Relaxed surfaces of Fe3Ga (P63/mmc)

Miller indices refer to the conventional cell with roughly a = 5.2 Å, c = 4.2 Å. A slab's termination, or an adsorbate's site, needn't be the most stable one. Unless it was free, the lattice is the bulk crystal's, which may come from another functional.

A (21-30) slab (42 Fe and 14 Ga atoms, net moment 109.3 μB), relaxed in r2SCAN:
56
Lattice="4.2289 0 0 0 13.6573 0 0 0 26.9729" pbc="T T F"
Fe 1.057 8.702 7.321
Fe 3.172 10.107 7.395
Ga 3.172 12.596 7.912
Fe 1.057 11.151 8.148
Fe 3.172 8.116 8.674
Ga 1.057 6.659 8.839
Fe 3.172 1.248 8.978
Fe 1.057 13.556 9.015
Ga 3.172 3.76 9.399
Fe 1.057 9.182 9.651
Fe 3.172 10.591 9.736
Fe 1.057 2.322 9.773
Fe 3.172 6.173 10.246
Fe 1.057 4.734 10.52
Fe 3.172 13.088 10.55
Ga 1.057 11.628 10.698
Ga 3.172 8.611 11.215
Fe 3.172 1.928 11.255
Fe 1.057 0.508 11.402
Fe 1.057 6.985 11.446
Fe 3.172 4.519 11.991
Ga 1.057 2.907 12.329
Fe 1.057 9.666 12.266
Fe 3.172 11.103 12.328
Fe 3.172 6.77 12.885
Ga 3.172 0.053 13
Fe 1.057 12.239 13.135
Fe 1.057 5.24 13.187
Fe 3.172 2.564 13.786
Fe 3.172 9.223 13.838
Ga 1.057 7.751 13.973
Fe 1.057 1.034 14.088
Ga 3.172 4.898 14.644
Fe 1.057 10.358 14.645
Fe 3.172 11.795 14.707
Fe 1.057 3.285 14.982
Fe 3.172 0.819 15.527
Fe 3.172 7.296 15.571
Fe 1.057 5.876 15.718
Ga 1.057 12.85 15.758
Ga 3.172 9.833 16.275
Fe 1.057 8.374 16.422
Fe 3.172 3.07 16.453
Fe 1.057 1.631 16.727
Fe 3.172 5.482 17.2
Fe 1.057 10.871 17.237
Fe 3.172 12.279 17.322
Ga 1.057 4.044 17.574
Fe 1.057 6.557 17.994
Fe 3.172 7.906 17.958
Ga 3.172 1.145 18.134
Fe 1.057 13.346 18.299
Fe 3.172 10.31 18.825
Ga 1.057 8.866 19.061
Fe 1.057 11.355 19.578
Fe 3.172 12.759 19.652
